Relaxed point defects in Sc6Ni12Pt4Si7 (F-43m)

Each is one defect in a periodic cell, named by the atoms that it adds and removes. Nearby atoms may have rearranged, and its site needn't be the most stable one. Unless it was free, the lattice is the bulk crystal's, which may come from another functional.

One interstitial He atom (HeNi24Pt8Sc12Si14), relaxed in r2SCAN with the lattice free:
59
Lattice="-5.8157 -0.0002 5.8157 5.8157 0 5.8157 0.0002 11.6386 -0.0002" pbc="T T T"
Sc 0.013 0.001 2.575
Si -0.093 2.907 2.885
Si 0.119 8.733 2.884
Sc 0.013 5.82 3.237
Ni -1.981 3.821 3.805
Ni 2.007 7.82 3.805
Pt 1.875 3.959 3.936
Pt -1.849 7.681 3.936
Ni -1.379 1.402 4.406
Ni 1.405 10.238 4.406
Ni 1.355 1.358 4.456
Ni -1.329 10.282 4.455
Si -2.901 2.907 5.693
Si 2.927 8.733 5.693
Sc -3.21 0.001 5.798
Si 0.013 0.001 5.799
Sc 3.236 0.001 5.798
Sc 0.013 3.262 5.798
Sc -2.548 5.82 5.798
Sc 2.575 5.82 5.798
Sc 0.014 8.378 5.798
Si 2.926 2.907 5.904
Si -2.901 8.734 5.904
Ni -1.33 1.358 7.141
Ni -4.453 4.48 7.148
Ni 4.48 7.161 7.147
Ni 1.356 10.282 7.14
Ni 1.405 1.402 7.19
Ni 4.432 4.428 7.195
Ni -4.405 7.212 7.195
Ni -1.379 10.238 7.19
Pt -3.931 1.875 7.67
Pt -1.849 3.959 7.66
Pt 1.875 7.681 7.66
Pt 3.958 9.766 7.67
Ni 3.835 1.994 7.792
Ni 2.007 3.821 7.792
Ni -1.98 7.819 7.792
Ni -3.809 9.646 7.792
Sc 0.013 5.82 8.36
Si 2.921 0.105 8.706
Si 0.119 2.907 8.712
Si 2.921 5.711 8.706
Si -2.895 5.929 8.706
Si -0.093 8.734 8.712
Si -2.895 11.535 8.706
Sc 0.013 0.001 9.021
Ni 2.006 1.994 9.621
Ni -1.981 9.646 9.62
Pt -1.858 1.875 9.743
Pt 1.885 9.765 9.742
Ni 1.41 4.428 10.217
Ni -1.384 7.212 10.216
Ni -1.336 4.48 10.264
Ni 1.363 7.16 10.264
He 0.014 0 11.613
Sc 0.013 2.6 11.614
Si 0.013 5.82 11.614
Sc 0.013 9.04 11.614
